Relaxed point defects in VTi8B18 (R-3m)

Each is one defect in a periodic cell, named by the atoms that it adds and removes. Nearby atoms may have rearranged, and its site needn't be the most stable one. Unless it was free, the lattice is the bulk crystal's, which may come from another functional.

One interstitial O atom (B54OTi24V3), relaxed in r2SCAN with the lattice free:
82
Lattice="-4.5448 -7.8768 -0.0017 -9.0939 0.0025 -0.0017 -0.0018 -0.001 -9.6769" pbc="T T T"
B -1.504 -0.86 -8.304
B -12.132 -6.997 -8.117
B -9.11 -6.987 -8.106
B -6.064 -6.996 -8.123
B -10.616 -6.121 -8.09
B -7.593 -6.114 -8.09
B -4.55 -6.125 -8.095
B -10.613 -4.384 -8.106
B -7.59 -4.374 -8.069
B -4.553 -4.374 -8.075
B -9.099 -3.507 -8.09
B -6.071 -3.497 -8.067
B -3.038 -3.502 -8.088
B -9.098 -1.742 -8.123
B -6.071 -1.745 -8.075
B -3.039 -1.747 -8.125
B -7.586 -0.866 -8.095
B -4.558 -0.869 -8.088
Ti -10.614 -7.872 -6.465
Ti -13.572 -7.828 -6.506
Ti -7.685 -7.798 -6.507
Ti -6.072 -5.258 -6.455
V -9.099 -5.246 -6.467
Ti -3.037 -5.247 -6.463
Ti -10.602 -2.745 -6.507
Ti -7.596 -2.618 -6.455
Ti -4.546 -2.617 -6.448
O -1.559 -0.892 -6.057
B -9.105 -6.987 -4.852
B -10.61 -4.38 -4.852
B -12.127 -6.994 -4.849
B -10.612 -6.119 -4.844
B -7.59 -6.108 -4.83
B -4.551 -6.111 -4.826
B -7.586 -4.372 -4.842
B -4.552 -4.366 -4.83
B -9.091 -3.508 -4.83
B -6.063 -3.493 -4.835
B -3.044 -3.502 -4.826
B -6.064 -1.748 -4.83
B -7.575 -0.874 -4.826
B -4.562 -0.874 -4.826
B -6.07 -6.899 -4.683
B -9.016 -1.796 -4.683
B -3.143 -1.807 -4.642
B -1.523 -0.872 -4.647
Ti -10.614 -7.87 -3.231
Ti -7.595 -7.864 -3.22
Ti -4.54 -7.866 -3.215
Ti -9.101 -5.247 -3.236
Ti -6.064 -5.221 -3.209
Ti -3.035 -5.247 -3.229
Ti -7.56 -2.63 -3.209
V -4.567 -2.629 -3.2
Ti -1.521 -2.637 -3.219
B -12.13 -6.996 -1.622
B -9.103 -6.995 -1.628
B -6.062 -6.996 -1.612
B -10.616 -6.121 -1.62
B -7.583 -6.117 -1.619
B -4.55 -6.122 -1.616
B -10.616 -4.374 -1.628
B -7.584 -4.371 -1.611
B -4.552 -4.368 -1.617
B -9.095 -3.497 -1.619
B -6.065 -3.494 -1.612
B -3.045 -3.497 -1.624
B -9.097 -1.74 -1.612
B -6.065 -1.747 -1.617
B -3.044 -1.75 -1.622
B -7.583 -0.868 -1.616
B -4.558 -0.877 -1.624
B -1.518 -0.869 -1.63
V -4.544 -7.868 -0.06
Ti -10.619 -7.872 -0.022
Ti -7.59 -7.866 -0.043
Ti -3.039 -5.251 -0.021
Ti -9.099 -5.246 -0.016
Ti -6.066 -5.244 -0.011
Ti -7.582 -2.62 -0.011
Ti -4.555 -2.622 -0.02
Ti -1.521 -2.631 -0.041
